Relaxed point defects in Al2WO6 (P-31m)

Each is one defect in a periodic cell, named by the atoms that it adds and removes. Nearby atoms may have rearranged, and its site needn't be the most stable one. Unless it was free, the lattice is the bulk crystal's, which may come from another functional.

Ru in place of one Al atom (Al15O48RuW8, charge -3), relaxed in HSE06:
72
Lattice="9.5107 0 0 4.7553 8.2365 0 2.3777 -4.1182 8.5473" pbc="T T T"
Al 2.391 1.359 0.002
Ru 9.51 2.744 0
Al 4.753 5.489 -0.001
Al 7.117 6.853 -0.001
Al 11.901 6.855 0.002
O 1.583 -0.003 1.016
O 6.324 -0.017 1.017
O 3.983 1.357 1.023
O 6.344 2.751 1.017
O 3.976 4.124 1.028
O 6.323 5.493 1.024
O 11.096 5.482 1.016
O 13.477 6.841 1.03
O 8.714 6.881 1.022
O 8.655 1.271 1.078
O 11.217 2.734 1.085
O 8.668 4.229 1.084
W 4.754 -0.005 2.142
W 9.504 -0.015 2.141
W 7.126 4.129 2.139
W 11.903 4.118 2.139
O 5.54 -1.369 3.243
O 3.182 -0.002 3.246
O 5.547 1.358 3.228
O 10.315 1.37 3.243
O 7.916 2.743 3.229
O 10.304 4.122 3.248
O 10.311 -1.377 3.273
O 7.927 -0.009 3.254
O 12.693 2.761 3.274
O 5.535 4.123 3.264
O 7.907 5.497 3.271
O 12.685 5.499 3.27
Al 9.507 2.739 4.248
Al 2.37 -1.374 4.297
Al 7.138 -1.37 4.274
Al 7.138 1.368 4.27
Al 11.894 1.374 4.274
Al 4.766 2.75 4.274
Al 9.499 5.483 4.273
Al 14.265 5.495 4.277
O 3.967 -1.376 5.298
O 8.711 -1.368 5.293
O 6.351 -0.001 5.277
O 11.1 0.011 5.303
O 3.983 1.374 5.271
O 8.721 1.38 5.273
O 6.339 2.73 5.282
O 11.101 2.756 5.3
O 8.715 4.098 5.275
O 13.461 4.124 5.318
O 6.335 5.482 5.317
O 11.096 5.481 5.303
W 4.763 0.01 6.407
W 9.495 0 6.405
W 7.14 4.105 6.407
W 11.884 4.118 6.405
O 3.241 -2.846 7.462
O 7.903 -2.752 7.529
O 5.54 -1.37 7.531
O 10.186 -1.378 7.468
O 7.908 0.012 7.516
O 12.732 0.112 7.463
O 5.56 1.38 7.519
O 10.3 1.371 7.53
O 7.919 2.728 7.522
O 12.677 2.769 7.523
O 10.317 4.104 7.525
O 15.066 4.116 7.529
Al 9.493 -2.757 8.546
Al 7.133 -1.36 8.545
Al 11.885 1.39 8.545

Cl in place of one O atom (Al16ClO47W8, charge +1), loosely relaxed in r2SCAN:
72
Lattice="9.5107 0 0 4.7553 8.2365 0 2.3777 -4.1182 8.5473" pbc="T T T"
Al 9.518 2.734 0.012
Al 4.796 2.774 0.002
Al 4.76 5.502 0
Al 9.554 5.463 0.013
O 6.364 -0.003 1.025
O 4.025 1.37 0.989
O 6.368 2.747 1.018
O 11.131 2.771 0.983
O 3.965 4.134 1.032
O 8.722 4.102 1.035
O 6.378 5.465 0.982
O 11.119 5.492 1.022
O 8.778 6.864 0.992
O 8.713 1.358 1.062
O 13.472 6.88 1.057
Cl 1.735 0.001 1.19
W 4.777 0 2.127
W 7.137 4.12 2.131
W 11.885 4.117 2.13
W 9.22 -0.002 2.288
O 5.536 1.373 3.246
O 12.658 2.738 3.227
O 5.549 4.133 3.221
O 10.302 4.105 3.233
O 7.906 5.496 3.241
O 5.531 -1.37 3.25
O 10.223 -1.333 3.269
O 3.217 0.003 3.284
O 7.766 0 3.339
O 10.217 1.331 3.272
O 7.893 2.749 3.268
O 12.644 5.493 3.256
Al 4.735 2.756 4.228
Al 2.371 -1.37 4.271
Al 11.866 1.37 4.261
Al 9.491 2.747 4.285
Al 9.49 5.484 4.26
Al 14.245 5.484 4.254
Al 7.06 -1.417 4.356
Al 7.075 1.419 4.363
O 3.97 -1.359 5.312
O 8.695 -1.385 5.308
O 6.315 0.012 5.324
O 11.079 -0.013 5.282
O 3.958 1.386 5.296
O 8.706 1.357 5.325
O 11.096 2.745 5.285
O 6.301 2.783 5.313
O 8.688 4.118 5.299
O 13.465 4.116 5.272
O 6.332 5.486 5.291
O 11.063 5.456 5.311
W 4.726 0.046 6.387
W 9.509 -0.046 6.39
W 7.12 4.137 6.4
W 11.922 4.099 6.39
O 7.929 -2.761 7.497
O 3.178 -2.74 7.511
O 10.308 -1.385 7.517
O 5.632 -1.301 7.469
O 7.964 0.018 7.52
O 12.704 -0.016 7.524
O 10.39 1.303 7.467
O 5.547 1.385 7.521
O 12.688 2.748 7.501
O 7.93 2.753 7.504
O 10.319 4.111 7.468
O 15.081 4.125 7.533
Al 4.852 -2.621 8.345
Al 9.6 2.62 8.348
Al 9.502 -2.749 8.532
Al 14.264 2.747 8.532

Cl in place of one O atom (Al16ClO47W8, charge -1), loosely relaxed in r2SCAN:
72
Lattice="9.5107 0 0 4.7553 8.2365 0 2.3777 -4.1182 8.5473" pbc="T T T"
Al 9.514 2.731 0.014
Al 4.794 2.775 0.008
Al 4.746 5.504 0.012
Al 9.545 5.462 0.015
O 6.361 -0.002 1.024
O 4.014 1.374 0.986
O 8.711 1.36 1.047
O 6.357 2.736 1.02
O 11.123 2.758 0.982
O 3.965 4.128 1.031
O 8.728 4.102 1.032
O 6.373 5.461 0.981
O 11.105 5.485 1.022
O 8.759 6.85 0.984
O 13.43 6.856 1.043
Cl 1.736 -0.009 1.202
W 4.771 0 2.127
W 7.134 4.12 2.132
W 11.877 4.12 2.134
W 9.228 0.004 2.282
O 12.652 2.742 3.238
O 5.535 4.132 3.233
O 10.29 4.11 3.245
O 5.514 -1.374 3.262
O 10.227 -1.338 3.286
O 3.2 0.004 3.301
O 5.531 1.385 3.26
O 10.224 1.368 3.302
O 7.889 2.75 3.275
O 7.903 5.507 3.254
O 12.642 5.498 3.264
O 7.75 -0.007 3.355
Al 4.731 2.757 4.234
Al 2.358 -1.367 4.27
Al 7.056 -1.408 4.342
Al 7.076 1.411 4.35
Al 11.849 1.375 4.262
Al 9.485 2.749 4.29
Al 9.482 5.485 4.267
Al 14.242 5.491 4.254
O 3.955 -1.362 5.317
O 8.68 -1.39 5.313
O 6.305 0.015 5.328
O 11.078 -0.009 5.292
O 3.946 1.391 5.298
O 8.696 1.362 5.334
O 6.295 2.773 5.311
O 11.085 2.751 5.297
O 8.693 4.123 5.299
O 13.469 4.122 5.273
O 6.326 5.489 5.293
O 11.061 5.465 5.31
W 4.721 0.045 6.392
W 9.499 -0.046 6.391
W 7.112 4.134 6.405
W 11.919 4.105 6.396
O 7.931 -2.753 7.508
O 3.185 -2.739 7.52
O 10.305 -1.388 7.526
O 5.626 -1.307 7.476
O 7.948 0.014 7.531
O 12.692 -0.021 7.529
O 10.39 1.307 7.474
O 5.539 1.386 7.522
O 7.926 2.747 7.522
O 12.685 2.747 7.512
O 10.304 4.107 7.477
O 15.063 4.12 7.534
Al 9.593 2.616 8.35
Al 4.847 -2.623 8.355
Al 9.501 -2.75 8.539
Al 14.258 2.744 8.541

Cl in place of one O atom (Al16ClO47W8, atomic moments summing to 0.9 μB), loosely relaxed in r2SCAN:
72
Lattice="9.5107 0 0 4.7553 8.2365 0 2.3777 -4.1182 8.5473" pbc="T T T"
Al 9.516 2.726 0.012
Al 4.797 2.78 0.004
Al 4.745 5.517 0.018
Al 9.545 5.461 0.01
Al 11.888 6.859 0.001
O 6.353 0 1.02
O 4.027 1.377 0.986
O 8.711 1.367 1.023
O 6.363 2.748 1.021
O 11.131 2.769 0.983
O 3.961 4.127 1.03
O 8.722 4.1 1.032
O 6.378 5.459 0.987
O 11.099 5.478 1.021
O 13.411 6.843 1.022
O 8.776 6.857 0.986
Cl 1.751 -0.005 1.185
W 4.778 -0.001 2.126
W 7.141 4.119 2.129
W 11.881 4.118 2.13
W 9.253 0.009 2.266
O 12.665 2.745 3.232
O 5.551 4.13 3.226
O 10.305 4.116 3.241
O 7.906 5.496 3.244
O 5.515 -1.377 3.252
O 10.245 -1.344 3.3
O 3.214 0.004 3.288
O 5.531 1.375 3.251
O 10.245 1.39 3.315
O 7.895 2.753 3.265
O 12.647 5.483 3.256
O 7.746 -0.017 3.365
Al 11.851 1.375 4.25
Al 4.742 2.756 4.226
Al 14.254 5.496 4.241
Al 2.361 -1.365 4.264
Al 7.065 -1.407 4.327
Al 7.089 1.397 4.336
Al 9.498 2.742 4.282
Al 9.487 5.484 4.263
O 3.963 -1.363 5.312
O 8.694 -1.388 5.32
O 6.301 0.006 5.328
O 11.081 -0.009 5.302
O 3.952 1.388 5.295
O 8.705 1.359 5.341
O 6.316 2.767 5.305
O 11.109 2.762 5.303
O 8.695 4.113 5.296
O 13.474 4.121 5.271
O 6.34 5.479 5.298
O 11.075 5.467 5.307
W 4.724 0.046 6.384
W 9.499 -0.044 6.384
W 7.119 4.128 6.402
W 11.929 4.108 6.391
O 7.936 -2.756 7.5
O 3.188 -2.745 7.502
O 10.305 -1.382 7.514
O 5.627 -1.307 7.47
O 7.954 0.024 7.529
O 12.697 -0.018 7.524
O 10.385 1.309 7.471
O 5.535 1.378 7.51
O 7.936 2.749 7.501
O 12.694 2.751 7.502
O 10.329 4.116 7.468
O 15.077 4.123 7.514
Al 9.601 2.618 8.349
Al 4.856 -2.62 8.353
Al 9.511 -2.748 8.542

Cl in place of one O atom (Al16ClO47W8, charge +1), loosely relaxed in HSE06:
72
Lattice="9.5107 0 0 4.7553 8.2365 0 2.3777 -4.1182 8.5473" pbc="T T T"
Al 9.518 2.734 0.014
Al 4.797 2.775 0.004
Al 4.759 5.501 0
Al 9.554 5.462 0.017
O 6.36 -0.003 1.029
O 4.027 1.365 0.992
O 6.371 2.75 1.021
O 11.132 2.773 0.989
O 3.959 4.134 1.035
O 8.717 4.1 1.038
O 6.379 5.462 0.987
O 11.122 5.489 1.025
O 8.78 6.869 0.994
O 8.715 1.352 1.066
O 13.476 6.886 1.061
Cl 1.741 0.001 1.197
W 4.776 -0.001 2.125
W 7.137 4.121 2.129
W 11.884 4.116 2.129
W 9.22 -0.001 2.287
O 5.535 1.368 3.246
O 12.657 2.742 3.224
O 5.555 4.134 3.218
O 10.308 4.105 3.231
O 7.903 5.493 3.239
O 5.528 -1.365 3.25
O 10.222 -1.327 3.264
O 3.22 0.004 3.276
O 7.768 0 3.34
O 10.216 1.326 3.267
O 7.891 2.752 3.266
O 12.642 5.491 3.253
Al 4.736 2.758 4.223
Al 14.246 5.485 4.248
Al 2.372 -1.368 4.269
Al 11.865 1.37 4.258
Al 9.491 2.747 4.283
Al 9.488 5.483 4.259
Al 7.057 -1.419 4.36
Al 7.073 1.422 4.368
O 3.974 -1.354 5.315
O 8.7 -1.381 5.308
O 6.311 0.012 5.327
O 11.075 -0.013 5.284
O 3.962 1.383 5.297
O 8.711 1.352 5.326
O 11.1 2.748 5.285
O 6.303 2.788 5.315
O 8.682 4.117 5.301
O 13.461 4.117 5.271
O 6.335 5.483 5.292
O 11.066 5.452 5.312
W 4.725 0.047 6.387
W 9.508 -0.047 6.388
W 7.121 4.139 6.401
W 11.924 4.098 6.391
O 7.925 -2.766 7.493
O 3.173 -2.743 7.511
O 10.305 -1.38 7.516
O 5.628 -1.3 7.471
O 7.971 0.017 7.519
O 12.709 -0.015 7.524
O 10.386 1.3 7.468
O 5.544 1.381 7.521
O 7.924 2.757 7.503
O 12.684 2.751 7.499
O 10.325 4.111 7.465
O 15.086 4.126 7.532
Al 4.851 -2.621 8.341
Al 9.597 2.62 8.341
Al 9.499 -2.75 8.531
Al 14.263 2.747 8.531

Cl in place of one O atom (Al16ClO47W8, atomic moments summing to 1 μB), loosely relaxed in HSE06:
72
Lattice="9.5107 0 0 4.7553 8.2365 0 2.3777 -4.1182 8.5473" pbc="T T T"
Al 9.516 2.725 0.007
Al 4.799 2.781 0
Al 4.743 5.521 0.022
Al 9.547 5.459 0.006
Al 11.888 6.857 0.007
O 6.35 0.003 1.026
O 4.028 1.369 0.99
O 8.721 1.357 1.022
O 6.368 2.751 1.023
O 11.133 2.769 0.987
O 3.954 4.125 1.032
O 8.717 4.099 1.036
O 6.381 5.459 0.991
O 11.099 5.47 1.023
O 13.41 6.843 1.017
O 8.781 6.868 0.989
Cl 1.75 -0.007 1.194
W 4.777 -0.002 2.124
W 7.143 4.119 2.128
W 11.881 4.115 2.129
W 9.258 0.008 2.261
O 5.51 -1.374 3.244
O 5.528 1.367 3.243
O 12.665 2.749 3.228
O 5.557 4.128 3.22
O 10.313 4.118 3.237
O 7.905 5.489 3.24
O 12.648 5.479 3.249
O 10.247 -1.339 3.293
O 3.22 0.004 3.276
O 10.243 1.392 3.316
O 7.893 2.754 3.259
O 7.757 -0.019 3.371
Al 11.846 1.377 4.242
Al 4.743 2.755 4.226
Al 14.257 5.494 4.235
Al 2.362 -1.366 4.264
Al 7.066 -1.406 4.32
Al 7.094 1.391 4.334
Al 9.497 2.743 4.279
Al 9.487 5.483 4.269
O 3.965 -1.359 5.31
O 8.703 -1.386 5.322
O 6.296 0.004 5.329
O 11.077 -0.009 5.302
O 3.952 1.382 5.292
O 8.712 1.355 5.348
O 6.32 2.768 5.302
O 11.115 2.768 5.306
O 8.692 4.112 5.297
O 13.473 4.122 5.271
O 6.343 5.473 5.295
O 11.082 5.465 5.306
W 4.725 0.049 6.381
W 9.5 -0.047 6.381
W 7.116 4.128 6.4
W 11.932 4.107 6.388
O 3.185 -2.753 7.501
O 7.934 -2.758 7.5
O 10.305 -1.378 7.515
O 5.625 -1.304 7.469
O 7.964 0.026 7.528
O 12.703 -0.024 7.522
O 10.39 1.305 7.472
O 5.53 1.371 7.505
O 7.931 2.755 7.499
O 12.694 2.758 7.503
O 10.332 4.117 7.466
O 15.083 4.123 7.509
Al 4.855 -2.622 8.345
Al 9.598 2.619 8.336
Al 9.512 -2.747 8.538

Cl in place of one O atom (Al16ClO47W8, charge -1), loosely relaxed in HSE06:
72
Lattice="9.5107 0 0 4.7553 8.2365 0 2.3777 -4.1182 8.5473" pbc="T T T"
Al 7.126 1.37 0.002
Al 9.511 2.726 0.021
Al 4.794 2.78 0.017
Al 4.741 5.515 0.029
Al 9.542 5.458 0.022
Al 11.887 6.86 0.012
O 6.353 0.001 1.017
O 4.019 1.37 0.982
O 8.711 1.358 1.029
O 6.358 2.741 1.024
O 11.122 2.761 0.989
O 3.954 4.126 1.035
O 8.72 4.098 1.031
O 6.377 5.454 0.985
O 11.101 5.472 1.023
O 8.762 6.849 0.978
O 13.415 6.84 1.029
Cl 1.731 -0.01 1.207
W 4.769 0 2.125
W 7.136 4.122 2.134
W 11.873 4.118 2.135
W 9.258 0.01 2.264
O 12.65 2.749 3.238
O 5.539 4.129 3.236
O 10.297 4.116 3.248
O 5.499 -1.376 3.26
O 10.232 -1.348 3.293
O 3.2 0.006 3.305
O 5.52 1.38 3.261
O 10.226 1.39 3.327
O 7.885 2.76 3.272
O 7.898 5.501 3.261
O 12.638 5.486 3.263
O 7.752 -0.007 3.36
Al 4.735 2.755 4.223
Al 14.246 5.493 4.241
Al 2.352 -1.364 4.262
Al 7.057 -1.399 4.317
Al 7.082 1.398 4.331
Al 11.839 1.375 4.251
Al 9.487 2.747 4.286
Al 9.481 5.487 4.266
O 3.959 -1.354 5.326
O 8.689 -1.382 5.321
O 6.289 0.01 5.336
O 11.064 -0.009 5.304
O 3.947 1.385 5.309
O 6.313 2.773 5.31
O 11.101 2.77 5.308
O 8.684 4.118 5.306
O 13.461 4.12 5.279
O 6.334 5.48 5.309
O 11.075 5.468 5.314
O 8.698 1.355 5.352
W 4.718 0.048 6.39
W 9.492 -0.049 6.391
W 7.11 4.129 6.408
W 11.924 4.108 6.397
O 3.181 -2.751 7.512
O 7.927 -2.76 7.498
O 10.298 -1.382 7.516
O 5.619 -1.304 7.475
O 7.954 0.019 7.531
O 12.699 -0.021 7.525
O 10.384 1.304 7.47
O 5.531 1.377 7.512
O 7.928 2.756 7.512
O 12.686 2.759 7.502
O 10.322 4.113 7.465
O 15.077 4.121 7.517
Al 4.847 -2.62 8.358
Al 9.598 2.613 8.351

Ge in place of one Al atom (Al15GeO48W8, charge +1), loosely relaxed in r2SCAN:
72
Lattice="9.5107 0 0 4.7553 8.2365 0 2.3777 -4.1182 8.5473" pbc="T T T"
Al 2.398 1.36 0.001
Al 7.111 1.359 -0.001
Al 4.756 2.747 -0.001
Ge 9.508 2.743 -0.001
Al 4.754 5.489 0
Al 9.512 5.514 0
Al 7.129 6.861 0
Al 11.891 6.861 0
O 1.57 -0.003 1.03
O 6.33 -0.008 1.027
O 3.972 1.367 1.028
O 8.704 1.372 1.026
O 11.099 2.729 1.025
O 6.35 2.759 1.031
O 3.953 4.115 1.027
O 8.729 4.128 1.023
O 6.345 5.483 1.03
O 11.105 5.478 1.031
O 8.717 6.872 1.026
O 13.481 6.871 1.028
W 4.752 -0.004 2.135
W 9.532 -0.033 2.155
W 7.098 4.122 2.154
W 11.906 4.147 2.154
O 5.545 -1.363 3.247
O 3.178 -0.002 3.248
O 7.939 -0.002 3.242
O 5.537 1.369 3.245
O 10.29 1.359 3.245
O 7.924 2.761 3.24
O 12.667 2.753 3.241
O 10.32 4.12 3.242
O 7.92 5.478 3.244
O 10.299 -1.374 3.252
O 5.553 4.121 3.254
O 12.685 5.483 3.251
Al 7.132 1.374 4.237
Al 2.388 -1.374 4.283
Al 7.133 -1.374 4.273
Al 11.885 1.37 4.274
Al 4.739 2.735 4.274
Al 9.516 2.754 4.262
Al 9.513 5.491 4.273
Al 14.267 5.489 4.31
O 3.974 -1.361 5.304
O 8.724 -1.363 5.305
O 6.337 0.006 5.295
O 11.078 -0.007 5.301
O 3.964 1.356 5.305
O 8.717 1.368 5.294
O 6.346 2.747 5.293
O 11.099 2.752 5.298
O 8.705 4.119 5.301
O 13.466 4.11 5.301
O 6.354 5.481 5.306
O 11.104 5.483 5.298
W 4.788 -0.001 6.392
W 9.494 0.034 6.392
W 7.12 4.085 6.392
W 11.883 4.115 6.413
O 7.914 -2.752 7.518
O 3.185 -2.743 7.522
O 5.541 -1.359 7.516
O 10.297 -1.387 7.52
O 7.936 0 7.519
O 12.67 0.009 7.521
O 5.541 1.364 7.518
O 10.293 1.361 7.516
O 7.92 2.752 7.517
O 12.681 2.755 7.518
O 10.311 4.112 7.52
O 15.076 4.117 7.516

Ge in place of one Al atom (Al15GeO48W8, charge -1), loosely relaxed in r2SCAN:
72
Lattice="9.5107 0 0 4.7553 8.2365 0 2.3777 -4.1182 8.5473" pbc="T T T"
Al 2.407 1.36 0.009
Al 7.104 1.357 0.012
Ge 9.509 2.742 0.01
Al 4.759 2.756 0.009
Al 4.756 5.491 0.011
Al 9.515 5.523 0.012
Al 7.129 6.861 0.01
Al 11.899 6.862 0.013
O 1.584 -0.002 1.025
O 6.329 -0.01 1.038
O 3.977 1.371 1.038
O 8.69 1.369 1.043
O 11.118 2.721 1.035
O 6.342 2.751 1.025
O 3.963 4.125 1.035
O 8.733 4.146 1.048
O 6.344 5.484 1.036
O 11.106 5.488 1.032
O 8.721 6.874 1.037
O 13.487 6.863 1.037
W 4.751 0 2.155
W 9.53 -0.023 2.164
W 7.109 4.121 2.163
W 11.902 4.139 2.162
O 5.545 -1.364 3.264
O 10.302 -1.379 3.272
O 3.168 -0.005 3.261
O 7.927 0 3.262
O 5.544 1.372 3.254
O 10.295 1.371 3.26
O 12.672 2.747 3.266
O 7.922 2.757 3.252
O 5.54 4.119 3.272
O 10.313 4.117 3.257
O 7.925 5.491 3.267
O 12.687 5.494 3.266
Al 2.384 -1.376 4.295
Al 7.141 -1.369 4.285
Al 7.133 1.373 4.262
Al 11.885 1.371 4.286
Al 4.744 2.739 4.284
Al 9.511 2.752 4.276
Al 9.509 5.49 4.285
Al 14.267 5.491 4.306
O 3.968 -1.363 5.313
O 8.72 -1.371 5.308
O 6.345 0.003 5.303
O 11.091 -0.007 5.311
O 3.961 1.365 5.305
O 8.711 1.375 5.299
O 6.337 2.739 5.298
O 11.091 2.747 5.31
O 8.718 4.118 5.302
O 13.473 4.116 5.316
O 6.349 5.482 5.318
O 11.102 5.483 5.306
W 4.779 0.001 6.409
W 9.499 0.029 6.405
W 7.124 4.096 6.407
W 11.888 4.115 6.414
O 3.202 -2.748 7.521
O 7.912 -2.75 7.53
O 5.551 -1.363 7.538
O 10.285 -1.396 7.53
O 7.93 0.011 7.533
O 12.669 0.029 7.535
O 5.551 1.369 7.536
O 10.302 1.373 7.545
O 7.92 2.752 7.533
O 12.685 2.758 7.531
O 10.315 4.114 7.533
O 15.064 4.117 7.545

Ge in place of one Al atom (Al15GeO48W8, atomic moments summing to 0.9 μB), loosely relaxed in r2SCAN:
72
Lattice="9.5107 0 0 4.7553 8.2365 0 2.3777 -4.1182 8.5473" pbc="T T T"
Al 2.401 1.361 -0.001
Al 7.109 1.358 0
Ge 9.508 2.743 -0.001
Al 4.754 5.49 -0.001
Al 9.513 5.516 0
Al 7.129 6.86 0
Al 11.895 6.861 0.001
O 1.578 -0.004 1.02
O 6.329 -0.009 1.027
O 3.974 1.367 1.027
O 8.698 1.373 1.026
O 11.104 2.724 1.023
O 6.344 2.754 1.022
O 3.957 4.119 1.025
O 8.731 4.135 1.028
O 6.345 5.482 1.026
O 11.105 5.482 1.025
O 8.719 6.873 1.026
O 13.483 6.866 1.026
W 4.751 -0.003 2.141
W 9.531 -0.028 2.155
W 7.103 4.12 2.155
W 11.903 4.143 2.154
O 5.545 -1.365 3.249
O 3.174 -0.004 3.248
O 7.932 -0.002 3.246
O 5.541 1.37 3.243
O 10.293 1.365 3.247
O 12.669 2.748 3.247
O 7.923 2.757 3.241
O 10.315 4.117 3.245
O 7.923 5.484 3.249
O 10.3 -1.378 3.256
O 5.545 4.118 3.257
O 12.686 5.488 3.253
Al 7.133 1.373 4.243
Al 2.386 -1.376 4.284
Al 7.137 -1.372 4.274
Al 11.884 1.369 4.274
Al 4.74 2.736 4.273
Al 9.512 2.752 4.262
Al 9.51 5.49 4.273
Al 14.267 5.49 4.304
O 3.969 -1.364 5.302
O 8.721 -1.368 5.3
O 6.342 0.004 5.293
O 11.085 -0.007 5.299
O 3.961 1.36 5.299
O 8.713 1.371 5.291
O 6.34 2.742 5.289
O 11.095 2.749 5.299
O 8.712 4.118 5.297
O 13.468 4.113 5.302
O 6.351 5.481 5.305
O 11.103 5.483 5.297
W 4.784 -0.001 6.393
W 9.498 0.031 6.392
W 7.121 4.089 6.391
W 11.885 4.114 6.405
O 7.913 -2.753 7.518
O 3.191 -2.745 7.517
O 5.546 -1.362 7.522
O 10.293 -1.392 7.521
O 7.932 0.005 7.521
O 12.667 0.016 7.523
O 5.546 1.366 7.522
O 10.297 1.367 7.525
O 7.921 2.752 7.52
O 12.682 2.756 7.519
O 10.313 4.112 7.521
O 15.069 4.116 7.524
Al 7.135 -1.367 8.546

Ge in place of one Al atom (Al15GeO48W8, charge +1), loosely relaxed in HSE06:
72
Lattice="9.5107 0 0 4.7553 8.2365 0 2.3777 -4.1182 8.5473" pbc="T T T"
Al 2.397 1.362 0.001
Al 7.111 1.359 -0.001
Ge 9.51 2.745 0
Al 9.513 5.511 0
Al 7.132 6.861 0
Al 11.89 6.864 0
O 1.566 -0.005 1.031
O 6.323 -0.007 1.03
O 3.975 1.361 1.029
O 8.708 1.373 1.024
O 11.099 2.733 1.024
O 6.352 2.763 1.033
O 3.947 4.114 1.03
O 8.724 4.125 1.023
O 6.348 5.478 1.03
O 11.109 5.475 1.033
O 8.722 6.876 1.029
O 13.483 6.876 1.03
W 4.751 -0.004 2.14
W 9.533 -0.029 2.155
W 7.1 4.119 2.155
W 11.902 4.145 2.156
O 5.544 -1.36 3.247
O 10.297 -1.372 3.25
O 3.181 -0.003 3.246
O 7.944 -0.002 3.239
O 5.534 1.367 3.243
O 10.285 1.355 3.243
O 7.922 2.765 3.239
O 12.663 2.756 3.237
O 10.324 4.122 3.239
O 7.917 5.474 3.241
O 12.685 5.481 3.248
O 5.557 4.121 3.253
Al 7.132 1.373 4.232
Al 2.391 -1.374 4.286
Al 7.134 -1.373 4.274
Al 11.884 1.368 4.273
Al 4.736 2.733 4.273
Al 9.517 2.757 4.26
Al 9.512 5.49 4.274
Al 14.267 5.488 4.315
O 3.978 -1.358 5.308
O 8.727 -1.358 5.307
O 6.333 0.008 5.298
O 11.072 -0.008 5.303
O 3.965 1.352 5.309
O 8.718 1.366 5.296
O 6.348 2.749 5.294
O 11.1 2.754 5.301
O 8.699 4.118 5.305
O 13.462 4.108 5.302
O 6.357 5.476 5.307
O 11.107 5.481 5.299
W 4.787 -0.004 6.391
W 9.498 0.033 6.391
W 7.119 4.088 6.391
W 11.882 4.115 6.406
O 7.911 -2.758 7.516
O 3.18 -2.745 7.524
O 5.54 -1.356 7.513
O 10.298 -1.383 7.522
O 7.943 0 7.516
O 12.673 0.007 7.522
O 5.536 1.361 7.516
O 10.29 1.357 7.514
O 7.919 2.757 7.516
O 12.676 2.76 7.516
O 10.317 4.113 7.518
O 15.081 4.117 7.513
Al 7.134 -1.372 8.546
Al 7.13 1.369 8.546

Ge in place of one Al atom (Al15GeO48W8, atomic moments summing to 1 μB), loosely relaxed in HSE06:
72
Lattice="9.5107 0 0 4.7553 8.2365 0 2.3777 -4.1182 8.5473" pbc="T T T"
Al 2.387 1.344 0.013
Al 7.115 1.365 0.005
Ge 9.5 2.735 0.007
Al 4.751 5.491 0.002
Al 7.132 6.864 0.009
Al 11.902 6.865 0.008
O 1.614 -0.024 0.991
O 6.324 -0.006 1.029
O 3.98 1.362 1.025
O 8.682 1.405 0.997
O 11.1 2.733 1.026
O 6.342 2.767 1.032
O 3.943 4.109 1.027
O 8.723 4.133 1.024
O 6.35 5.469 1.029
O 11.106 5.471 1.03
O 8.736 6.873 1.026
O 13.482 6.855 0.994
W 4.75 -0.005 2.138
W 9.531 -0.021 2.147
W 7.1 4.122 2.154
W 11.903 4.145 2.155
O 5.537 -1.361 3.248
O 3.184 0.001 3.244
O 5.524 1.368 3.245
O 7.92 2.768 3.238
O 12.667 2.758 3.24
O 10.326 4.124 3.241
O 7.928 5.467 3.238
O 12.681 5.476 3.244
O 10.321 -1.407 3.288
O 7.902 0.001 3.28
O 10.29 1.375 3.279
O 5.559 4.111 3.251
Al 7.132 1.367 4.22
Al 2.375 -1.379 4.266
Al 7.142 -1.36 4.261
Al 11.873 1.368 4.265
Al 4.737 2.736 4.279
Al 9.517 2.751 4.257
Al 9.512 5.49 4.278
Al 14.28 5.504 4.299
O 3.965 -1.359 5.301
O 8.723 -1.359 5.327
O 6.317 0.004 5.309
O 11.074 -0.004 5.32
O 3.957 1.35 5.309
O 8.714 1.369 5.309
O 6.348 2.742 5.288
O 11.109 2.762 5.305
O 8.709 4.115 5.298
O 13.469 4.118 5.296
O 6.364 5.469 5.312
O 11.114 5.486 5.296
W 4.781 -0.007 6.389
W 9.495 0.033 6.386
W 7.122 4.084 6.393
W 11.888 4.118 6.405
O 7.916 -2.754 7.517
O 3.181 -2.747 7.505
O 5.529 -1.363 7.515
O 10.29 -1.376 7.517
O 7.932 0.003 7.522
O 12.666 0 7.527
O 5.527 1.352 7.51
O 10.291 1.366 7.521
O 7.921 2.75 7.499
O 12.686 2.762 7.515
O 10.332 4.114 7.504
O 15.08 4.117 7.5
Al 7.131 -1.37 8.54
Al 11.89 1.392 8.539

Ge in place of one Al atom (Al15GeO48W8, charge -1), loosely relaxed in HSE06:
72
Lattice="9.5107 0 0 4.7553 8.2365 0 2.3777 -4.1182 8.5473" pbc="T T T"
Al 2.405 1.361 0.01
Al 7.109 1.359 0.012
Ge 9.505 2.744 0.011
Al 4.76 2.756 0.009
Al 4.755 5.49 0.012
Al 9.513 5.518 0.012
Al 7.13 6.861 0.011
Al 11.9 6.863 0.014
O 1.584 -0.002 1.026
O 6.324 -0.008 1.041
O 3.979 1.367 1.041
O 8.696 1.369 1.043
O 11.115 2.727 1.031
O 6.343 2.752 1.028
O 3.957 4.123 1.038
O 6.347 5.48 1.04
O 11.108 5.485 1.034
O 8.726 6.878 1.04
O 13.489 6.865 1.04
O 8.73 4.142 1.05
W 4.752 0 2.153
W 9.53 -0.02 2.158
W 7.111 4.117 2.155
W 11.899 4.138 2.156
O 5.541 -1.361 3.262
O 10.298 -1.373 3.27
O 3.175 -0.004 3.257
O 7.932 -0.002 3.26
O 5.542 1.368 3.252
O 10.295 1.368 3.258
O 7.918 2.762 3.253
O 12.669 2.753 3.264
O 5.547 4.12 3.269
O 10.318 4.117 3.256
O 7.92 5.486 3.265
O 12.682 5.487 3.263
Al 2.384 -1.374 4.294
Al 7.141 -1.368 4.285
Al 7.133 1.371 4.262
Al 11.886 1.371 4.286
Al 4.745 2.74 4.284
Al 9.512 2.752 4.275
Al 9.506 5.488 4.285
Al 14.266 5.493 4.306
O 3.969 -1.36 5.313
O 8.721 -1.367 5.31
O 6.338 0.002 5.306
O 11.087 -0.006 5.312
O 3.964 1.361 5.306
O 8.716 1.367 5.302
O 6.342 2.744 5.299
O 11.095 2.753 5.313
O 8.712 4.116 5.305
O 13.466 4.116 5.317
O 6.352 5.477 5.317
O 11.104 5.478 5.307
W 4.779 0 6.412
W 9.503 0.026 6.413
W 7.121 4.099 6.413
W 11.889 4.116 6.418
O 7.91 -2.755 7.528
O 3.197 -2.746 7.52
O 5.549 -1.36 7.536
O 10.287 -1.391 7.529
O 7.933 0.012 7.53
O 12.675 0.024 7.536
O 5.547 1.366 7.534
O 10.3 1.373 7.543
O 7.919 2.756 7.53
O 12.682 2.76 7.53
O 10.32 4.116 7.53
O 15.067 4.117 7.542
